Relaxed surfaces of Mg2Os3Si (P63/mmc)

Miller indices refer to the conventional cell with roughly a = 5.2 Å, c = 7.8 Å. A slab's termination, or an adsorbate's site, needn't be the most stable one. Unless it was free, the lattice is the bulk crystal's, which may come from another functional.

A (10-12) slab (12 Mg, 18 Os and 6 Si atoms), relaxed in RPBE:
36
Lattice="5.2902 0 0 0 12.1208 0 0 0 23.2086" pbc="T T F"
Mg 0 2.363 7.375
Os 1.374 11.997 7.731
Os 3.916 11.997 7.731
Mg 2.645 9.386 8.089
Os 0 5.332 8.209
Si 0 7.741 8.654
Si 2.645 1.654 8.81
Os 0 10.27 8.908
Mg 2.645 6.263 9.103
Os 1.385 3.75 9.467
Os 3.906 3.75 9.467
Mg 0 0.935 10.04
Mg 2.645 11.179 10.253
Os 1.357 8.492 10.613
Os 3.933 8.492 10.613
Mg 0 5.801 11.057
Os 2.645 1.859 11.234
Si 2.645 4.327 11.604
Si 0 10.388 11.604
Os 2.645 6.796 11.975
Mg 0 2.854 12.152
Os 1.357 0.163 12.596
Os 3.933 0.163 12.596
Mg 2.645 9.597 12.956
Mg 0 7.719 13.168
Os 1.385 4.905 13.741
Os 3.906 4.905 13.741
Mg 2.645 2.392 14.105
Os 0 10.505 14.3
Si 2.645 7.001 14.398
Si 0 0.914 14.554
Os 0 3.323 15
Mg 2.645 11.389 15.119
Os 1.374 8.778 15.478
Os 3.916 8.778 15.478
Mg 0 6.292 15.833

A (10-12) slab with N added as an adsorbate (24 Mg, 1 N, 36 Os and 12 Si atoms), relaxed in RPBE with the first 38 atoms held:
73
Lattice="10.5804 0 0 0 12.1208 0 0 0 23.2086" pbc="T T F"
Mg 0 2.363 6.125
Mg 5.29 2.363 6.125
Os 1.374 11.997 6.481
Os 3.916 11.997 6.481
Os 6.664 11.997 6.481
Os 9.206 11.997 6.481
Mg 2.645 9.386 6.839
Mg 7.935 9.386 6.839
Os 0 5.332 6.959
Os 5.29 5.332 6.959
Si 0 7.741 7.404
Si 5.29 7.741 7.404
Si 2.645 1.654 7.56
Si 7.935 1.654 7.56
Os 0 10.27 7.658
Os 5.29 10.27 7.658
Mg 2.645 6.263 7.853
Mg 7.935 6.263 7.853
Os 1.385 3.75 8.217
Os 3.906 3.75 8.217
Os 6.675 3.75 8.217
Os 9.196 3.75 8.217
Mg 0 0.935 8.79
Mg 5.29 0.935 8.79
Mg 2.645 11.179 9.003
Mg 7.935 11.179 9.003
Os 1.357 8.492 9.363
Os 3.933 8.492 9.363
Os 6.647 8.492 9.363
Os 9.223 8.492 9.363
Mg 0 5.801 9.807
Mg 5.29 5.801 9.807
Os 2.645 1.859 9.984
Os 7.935 1.859 9.984
Si 2.645 4.327 10.354
Si 7.935 4.327 10.354
Si 0 10.388 10.354
Si 5.29 10.388 10.354
Os 7.935 6.793 10.724
Os 2.645 6.813 10.755
Mg 0.008 2.852 10.907
Mg 5.282 2.852 10.907
Os 6.649 0.174 11.349
Os 9.222 0.174 11.349
Os 1.363 0.151 11.358
Os 3.927 0.151 11.358
Mg 2.645 9.61 11.716
Mg 7.935 9.598 11.703
Mg 5.308 7.709 11.91
Mg 10.563 7.709 11.91
Os 1.397 4.924 12.505
Os 3.893 4.924 12.506
Os 6.671 4.903 12.484
Os 9.199 4.903 12.484
Mg 2.645 2.396 12.857
Mg 7.935 2.394 12.854
Os 5.36 10.49 12.993
Os 10.511 10.49 12.993
Si 7.935 6.989 13.148
Si 2.645 7.101 13.194
Si 0.009 0.909 13.311
Si 5.281 0.908 13.311
Os 0.008 3.327 13.742
Os 5.282 3.327 13.742
Mg 2.646 11.405 13.942
Mg 7.936 11.393 13.88
Os 6.672 8.765 14.231
Os 9.2 8.765 14.232
Os 1.276 8.783 14.32
Os 4.015 8.783 14.321
Mg 5.31 6.262 14.58
Mg 10.561 6.262 14.58
N 2.645 9.658 15.302

A (10-12) slab with N added as an adsorbate (24 Mg, 1 N, 36 Os and 12 Si atoms), relaxed in RPBE with the first 38 atoms held:
73
Lattice="10.5804 0 0 0 12.1208 0 0 0 23.2086" pbc="T T F"
Mg 0 2.363 6.125
Mg 5.29 2.363 6.125
Os 1.374 11.997 6.481
Os 3.916 11.997 6.481
Os 6.664 11.997 6.481
Os 9.206 11.997 6.481
Mg 2.645 9.386 6.839
Mg 7.935 9.386 6.839
Os 0 5.332 6.959
Os 5.29 5.332 6.959
Si 0 7.741 7.404
Si 5.29 7.741 7.404
Si 2.645 1.654 7.56
Si 7.935 1.654 7.56
Os 0 10.27 7.658
Os 5.29 10.27 7.658
Mg 2.645 6.263 7.853
Mg 7.935 6.263 7.853
Os 1.385 3.75 8.217
Os 3.906 3.75 8.217
Os 6.675 3.75 8.217
Os 9.196 3.75 8.217
Mg 0 0.935 8.79
Mg 5.29 0.935 8.79
Mg 2.645 11.179 9.003
Mg 7.935 11.179 9.003
Os 1.357 8.492 9.363
Os 3.933 8.492 9.363
Os 6.647 8.492 9.363
Os 9.223 8.492 9.363
Mg 0 5.801 9.807
Mg 5.29 5.801 9.807
Os 2.645 1.859 9.984
Os 7.935 1.859 9.984
Si 2.645 4.327 10.354
Si 7.935 4.327 10.354
Si 0 10.388 10.354
Si 5.29 10.388 10.354
Os 2.641 6.791 10.718
Os 7.938 6.791 10.718
Mg 5.29 2.877 10.826
Mg 0 2.844 10.91
Os 1.367 0.156 11.353
Os 3.94 0.167 11.366
Os 6.64 0.167 11.366
Os 9.214 0.156 11.352
Mg 2.665 9.583 11.711
Mg 7.915 9.583 11.711
Mg 0 7.724 11.914
Mg 5.29 7.668 11.955
Os 3.954 4.865 12.443
Os 6.625 4.866 12.441
Os 1.426 4.873 12.498
Os 9.154 4.874 12.498
Mg 2.682 2.378 12.888
Mg 7.898 2.378 12.888
Os 0 10.484 13.048
Si 2.64 6.962 13.136
Si 7.939 6.962 13.135
Os 5.291 10.47 13.115
Si 0 0.894 13.306
Si 5.289 0.82 13.369
Os -0.001 3.318 13.735
Mg 2.644 11.339 13.891
Mg 7.937 11.34 13.892
Os 5.291 3.288 13.971
Os 1.372 8.746 14.224
Os 3.915 8.706 14.244
Os 6.667 8.707 14.245
Os 9.207 8.745 14.224
Mg -0.001 6.254 14.581
Mg 5.292 6.166 14.736
N 5.291 3.978 15.534

A (10-12) slab with O added as an adsorbate (24 Mg, 1 O, 36 Os and 12 Si atoms), relaxed in RPBE with the first 38 atoms held:
73
Lattice="10.5804 0 0 0 12.1208 0 0 0 23.2086" pbc="T T F"
Mg 0 2.363 6.125
Mg 5.29 2.363 6.125
Os 1.374 11.997 6.481
Os 3.916 11.997 6.481
Os 6.664 11.997 6.481
Os 9.206 11.997 6.481
Mg 2.645 9.386 6.839
Mg 7.935 9.386 6.839
Os 0 5.332 6.959
Os 5.29 5.332 6.959
Si 0 7.741 7.404
Si 5.29 7.741 7.404
Si 2.645 1.654 7.56
Si 7.935 1.654 7.56
Os 0 10.27 7.658
Os 5.29 10.27 7.658
Mg 2.645 6.263 7.853
Mg 7.935 6.263 7.853
Os 1.385 3.75 8.217
Os 3.906 3.75 8.217
Os 6.675 3.75 8.217
Os 9.196 3.75 8.217
Mg 0 0.935 8.79
Mg 5.29 0.935 8.79
Mg 2.645 11.179 9.003
Mg 7.935 11.179 9.003
Os 1.357 8.492 9.363
Os 3.933 8.492 9.363
Os 6.647 8.492 9.363
Os 9.223 8.492 9.363
Mg 0 5.801 9.807
Mg 5.29 5.801 9.807
Os 2.645 1.859 9.984
Os 7.935 1.859 9.984
Si 2.645 4.327 10.354
Si 7.935 4.327 10.354
Si 0 10.388 10.354
Si 5.29 10.388 10.354
Os 2.637 6.785 10.727
Os 7.918 6.795 10.72
Mg 0.002 2.849 10.927
Mg 5.276 2.852 10.908
Os 1.304 0.182 11.29
Os 3.914 0.161 11.34
Os 6.654 0.168 11.33
Os 9.242 0.159 11.374
Mg 2.608 9.644 11.73
Mg 7.899 9.594 11.709
Mg 5.254 7.72 11.92
Mg 10.553 7.707 11.918
Os 1.387 4.869 12.509
Os 3.884 4.872 12.516
Os 6.644 4.916 12.487
Os 9.148 4.906 12.51
Mg 7.926 2.385 12.836
Os 5.226 10.508 13.042
Os 10.493 10.532 13.013
Mg 2.694 2.317 13.054
Si 2.606 6.998 13.137
Si 7.902 7.014 13.14
Si 5.341 0.913 13.271
Si 0.285 0.881 13.455
Os 5.31 3.312 13.767
Os 10.521 3.368 13.757
Mg 7.876 11.387 13.878
Mg 2.616 11.44 14.011
Os 1.303 8.805 14.189
Os 3.846 8.783 14.22
Os 6.608 8.789 14.218
Os 9.157 8.783 14.228
O 1.717 1.078 14.413
Mg 5.253 6.304 14.587
Mg 10.562 6.295 14.59

A (10-12) slab with O added as an adsorbate (24 Mg, 1 O, 36 Os and 12 Si atoms), relaxed in RPBE with the first 38 atoms held:
73
Lattice="10.5804 0 0 0 12.1208 0 0 0 23.2086" pbc="T T F"
Mg 0 2.363 6.125
Mg 5.29 2.363 6.125
Os 1.374 11.997 6.481
Os 3.916 11.997 6.481
Os 6.664 11.997 6.481
Os 9.206 11.997 6.481
Mg 2.645 9.386 6.839
Mg 7.935 9.386 6.839
Os 0 5.332 6.959
Os 5.29 5.332 6.959
Si 0 7.741 7.404
Si 5.29 7.741 7.404
Si 2.645 1.654 7.56
Si 7.935 1.654 7.56
Os 0 10.27 7.658
Os 5.29 10.27 7.658
Mg 2.645 6.263 7.853
Mg 7.935 6.263 7.853
Os 1.385 3.75 8.217
Os 3.906 3.75 8.217
Os 6.675 3.75 8.217
Os 9.196 3.75 8.217
Mg 0 0.935 8.79
Mg 5.29 0.935 8.79
Mg 2.645 11.179 9.003
Mg 7.935 11.179 9.003
Os 1.357 8.492 9.363
Os 3.933 8.492 9.363
Os 6.647 8.492 9.363
Os 9.223 8.492 9.363
Mg 0 5.801 9.807
Mg 5.29 5.801 9.807
Os 2.645 1.859 9.984
Os 7.935 1.859 9.984
Si 2.645 4.327 10.354
Si 7.935 4.327 10.354
Si 0 10.388 10.354
Si 5.29 10.388 10.354
Os 2.657 6.789 10.724
Os 7.924 6.789 10.724
Mg 5.29 2.868 10.846
Mg 0 2.846 10.908
Os 1.355 0.155 11.352
Os 3.922 0.166 11.368
Os 6.658 0.166 11.369
Os 9.225 0.155 11.352
Mg 2.657 9.588 11.712
Mg 7.923 9.587 11.712
Mg 0 7.719 11.916
Mg 5.29 7.673 11.96
Os 1.41 4.885 12.496
Os 3.918 4.854 12.474
Os 6.662 4.854 12.475
Os 9.17 4.884 12.496
Mg 2.67 2.382 12.865
Mg 7.909 2.382 12.865
Si 2.653 6.978 13.142
Si 7.927 6.977 13.142
Os 0 10.49 13.058
Os 5.29 10.534 13.109
Si 0 0.9 13.314
Si 5.29 0.967 13.287
Os 0 3.314 13.742
Mg 2.632 11.364 13.89
Mg 7.947 11.364 13.889
Os 5.289 3.416 13.971
Os 1.38 8.758 14.225
Os 3.92 8.753 14.23
Os 6.659 8.753 14.23
Os 9.2 8.759 14.225
Mg 0 6.271 14.582
Mg 5.29 6.247 14.786
O 5.289 4.27 15.559
